Relaxed structures: Pm-3m MgAu(110) on P63mc AlN(10-10)

6 cells of MgAu(110) on 6 of AlN(10-10), with [1-10] along [1-210]; the film is strained by +1.9% and +1.1% in the plane and −1.1% along its normal. The learned potential PET-MAD placed the film on the substrate, for up to three pairs of terminations. DFT then relaxed up to 6 Å on each side of the interface, with the rest of the substrate held and the rest of the film rigid, and the same atoms of each slab alone.

The strained slab of Pm-3m MgAu(110) alone (30 Au and 30 Mg atoms), relaxed in r2SCAN+rVV10:
60
Lattice="9.3047 0 0 0 9.9436 0 0 0 22.4" pbc="T T F"
Mg 0.795 3.025 6.618
Mg 5.448 3.025 6.618
Mg 0.795 6.34 6.618
Mg 5.448 6.34 6.618
Mg 0.795 9.654 6.618
Mg 5.448 9.654 6.618
Au 3.121 1.368 6.744
Au 7.774 1.368 6.744
Au 3.121 4.682 6.744
Au 7.774 4.682 6.744
Au 3.121 7.997 6.744
Au 7.774 7.997 6.744
Au 0.797 1.367 8.915
Au 5.449 1.367 8.915
Mg 3.123 3.025 8.934
Mg 7.776 3.025 8.934
Au 0.797 4.682 8.915
Au 5.449 4.682 8.915
Mg 3.123 6.34 8.934
Mg 7.776 6.34 8.934
Au 0.797 7.997 8.915
Au 5.449 7.997 8.915
Mg 3.123 9.654 8.934
Mg 7.776 9.654 8.934
Au 3.124 1.367 11.201
Au 7.777 1.367 11.201
Mg 0.798 3.025 11.201
Mg 5.451 3.025 11.201
Au 3.124 4.682 11.201
Au 7.777 4.682 11.201
Mg 0.798 6.339 11.201
Mg 5.451 6.339 11.201
Au 3.124 7.997 11.201
Au 7.777 7.997 11.201
Mg 0.798 9.654 11.201
Mg 5.451 9.654 11.201
Au 0.793 1.367 13.465
Au 5.446 1.367 13.465
Mg 3.121 3.026 13.465
Mg 7.773 3.026 13.465
Au 0.793 4.681 13.465
Au 5.446 4.681 13.465
Mg 3.121 6.34 13.465
Mg 7.773 6.34 13.465
Au 0.793 7.996 13.465
Au 5.446 7.996 13.465
Mg 3.121 9.655 13.465
Mg 7.773 9.655 13.465
Au 3.116 1.367 15.631
Au 7.768 1.367 15.631
Au 3.116 4.682 15.631
Au 7.768 4.682 15.631
Au 3.116 7.997 15.631
Au 7.768 7.997 15.631
Mg 0.791 3.026 15.781
Mg 5.444 3.026 15.781
Mg 0.791 6.34 15.781
Mg 5.444 6.34 15.781
Mg 0.791 9.655 15.781
Mg 5.444 9.655 15.781
